Relaxed structures from a DFT study of these cases:
- bulk tetragonal (P4mm) KNbO3; stress-free
- bulk fcc Rh; stress-free
- a shorted capacitor of tetragonal (P4mm) KNbO3 (001) between Rh(001) electrodes; 17 cation planes thick, ending in KO, fcc Rh strained to fit the film, abrupt single-domain model

They can include metastable forms, forms that only their symmetry keeps from distorting, and reference structures, such as a clean host or a free molecule. Many lattices were held, and may come from another functional. Learned potentials proposed many of the starting structures, and made any amorphous part.

A periodic stack of film and electrode (9 K, 8 Nb, 25 O and 10 Rh atoms), relaxed in r2SCAN+rVV10 with its third lattice vector free:
52
Lattice="3.9696 0 0 0 3.9696 0 0 0 44.0095" pbc="T T T"
K 0 0 0.247
O 1.985 0 1.941
O 0 1.985 1.941
Nb 1.985 1.985 2.016
O 1.985 1.985 3.901
K 0 0 4.006
O 1.985 0 5.934
O 0 1.985 5.934
Nb 1.985 1.985 6.062
O 1.985 1.985 7.942
K 0 0 8.023
O 1.985 0 9.972
O 0 1.985 9.972
Nb 1.985 1.985 10.104
O 1.985 1.985 11.985
K 0 0 12.063
O 1.985 0 14.015
O 0 1.985 14.015
Nb 1.985 1.985 14.147
O 1.985 1.985 16.028
K 0 0 16.106
O 1.985 0 18.058
O 0 1.985 18.058
Nb 1.985 1.985 18.19
K 0 0 20.149
O 1.985 1.985 20.071
O 1.985 0 22.1
O 0 1.985 22.1
Nb 1.985 1.985 22.232
O 1.985 1.985 24.113
K 0 0 24.19
O 1.985 0 26.141
O 0 1.985 26.141
Nb 1.985 1.985 26.274
K 0 0 28.215
O 1.985 1.985 28.153
O 1.985 0 30.167
O 0 1.985 30.167
Nb 1.985 1.985 30.323
K 0 0 31.989
O 1.985 1.985 32.206
Rh 1.985 1.985 34.398
Rh 0 0 34.705
Rh 1.985 0 36.308
Rh 0 1.985 36.308
Rh 0 0 38.138
Rh 1.985 1.985 38.147
Rh 1.985 0 39.984
Rh 0 1.985 39.984
Rh 0 0 41.582
Rh 1.985 1.985 41.889
O 1.985 1.985 43.854
